Relaxed point defects in PtIr2Sn3 (P63/mcm)

Each is one defect in a periodic cell, named by the atoms that it adds and removes. Nearby atoms may have rearranged, and its site needn't be the most stable one. Unless it was free, the lattice is the bulk crystal's, which may come from another functional.

One interstitial H atom (HIr12Pt6Sn18), relaxed in r2SCAN with the lattice free:
37
Lattice="-6.9887 0.0028 -5.574 -3.4927 -6.1062 5.575 -0.0011 -0.0007 16.7234" pbc="T T T"
Sn -5.8 -2.079 -1.386
Sn -2.388 -0.004 -1.396
Ir -7.041 -4.073 -0.01
Ir -3.495 -2.033 0.003
H -8.046 -4.085 1.393
Ir -7.02 -4.069 2.789
Ir -3.506 -2.029 2.779
Pt -0.008 -0.012 2.781
Sn -2.344 -4.021 4.154
Sn -5.802 -2.067 4.177
Sn -2.393 0.001 4.173
Pt -10.456 -6.068 5.562
Ir -6.977 -4.064 5.551
Ir -3.493 -2.03 5.573
Sn -8.073 -6.09 6.958
Sn -4.675 -4.021 6.961
Sn -8.165 -2.092 6.963
Sn -1.201 -1.912 6.967
Pt -10.447 -6.062 8.376
Ir -6.977 -4.067 8.359
Ir -3.495 -2.029 8.358
Sn -2.318 -4.027 9.742
Sn -9.269 -4.024 9.794
Sn -5.804 -2.082 9.752
Sn -2.387 -0.004 9.764
Ir -3.475 -2.062 11.133
Ir -6.966 -4.074 11.16
Pt -0.006 -0.001 11.154
Sn -8.095 -6.1 12.545
Sn -8.174 -2.095 12.546
Sn -4.627 -0.153 12.548
Sn -4.672 -4.018 12.555
Pt -0.011 -0.003 13.932
Ir -6.984 -4.074 13.956
Ir -3.463 -2.069 13.958
Pt -0.005 -0.007 16.721
Sn -4.698 -4.022 18.107
